Relaxed crystal structures

AgAlF5 (C2/c), relaxed in r2SCAN:
{"group": "C2/c", "cell": {"a": 8.478, "b": 6.432, "c": 7.297, "beta": 115.33}, "sites": [["Ag", "4e", 0, 0.4905, 0.25], ["Al", "4a", 0, 0, 0], ["F", "4e", 0, 0.0092, 0.25], ["F", "8f", 0.0091, 0.2789, 0.9983], ["F", "8f", 0.2343, 0.0135, 0.6168]]}

AgAuF5 (P2/c), relaxed in r2SCAN:
{"group": "P2/c", "cell": {"a": 6.013, "b": 4.704, "c": 7.838, "beta": 94.34}, "sites": [["Ag", "2a", 0, 0, 0], ["Au", "2b", 0.5, 0.5, 0], ["F", "2e", 0, 0.1087, 0.25], ["F", "4g", 0.2034, 0.3785, 0.9209], ["F", "4g", 0.6413, 0.1683, 0.9116]]}

AgBeF5 (P4/n), relaxed in r2SCAN:
{"group": "P4/n", "origin": 2, "cell": {"a": 6.36, "c": 4.09}, "sites": [["Ag", "2c", 0.25, 0.25, 0.2075], ["Be", "2a", 0.25, 0.75, 0], ["F", "2c", 0.25, 0.25, 0.7086], ["F", "8g", 0.3286, 0.5658, 0.218]]}

Pd(BF4)F (Cmcm), relaxed in r2SCAN:
{"group": "Cmcm", "cell": {"a": 6.696, "b": 12.196, "c": 5.581}, "sites": [["Pd", "4c", 0, 0.1211, 0.25], ["B", "4c", 0, 0.6826, 0.25], ["F", "4a", 0, 0, 0], ["F", "8f", 0, 0.2523, 0.5437], ["F", "8g", 0.1687, 0.6143, 0.25]]}

Pd(BF4)F (P-1), relaxed in r2SCAN:
{"group": "P-1", "cell": {"a": 4.339, "b": 6.384, "c": 7.129, "alpha": 113.25, "beta": 102.32, "gamma": 97.01}, "sites": [["Pd", "2i", 0.1711, 0.4104, 0.3033], ["B", "2i", 0.1423, 0.866, 0.197], ["F", "2i", 0.0485, 0.0707, 0.3175], ["F", "2i", 0.1359, 0.3027, 0.9593], ["F", "2i", 0.2728, 0.7717, 0.3382], ["F", "2i", 0.3068, 0.5588, 0.6482], ["F", "2i", 0.3562, 0.917, 0.0999]]}

Pd(BF4)F (P21), relaxed in r2SCAN:
{"group": "P2_1", "cell": {"a": 6.682, "b": 5.231, "c": 6.793, "beta": 117.74}, "sites": [["Pd", "2a", 0.1286, 0, 0.2454], ["B", "2a", 0.3244, 0.474, 0.6359], ["F", "2a", 0.032, 0.3257, 0.059], ["F", "2a", 0.1993, 0.5495, 0.7434], ["F", "2a", 0.2723, 0.629, 0.4506], ["F", "2a", 0.2768, 0.2166, 0.5702], ["F", "2a", 0.4453, 0.9978, 0.2123]]}
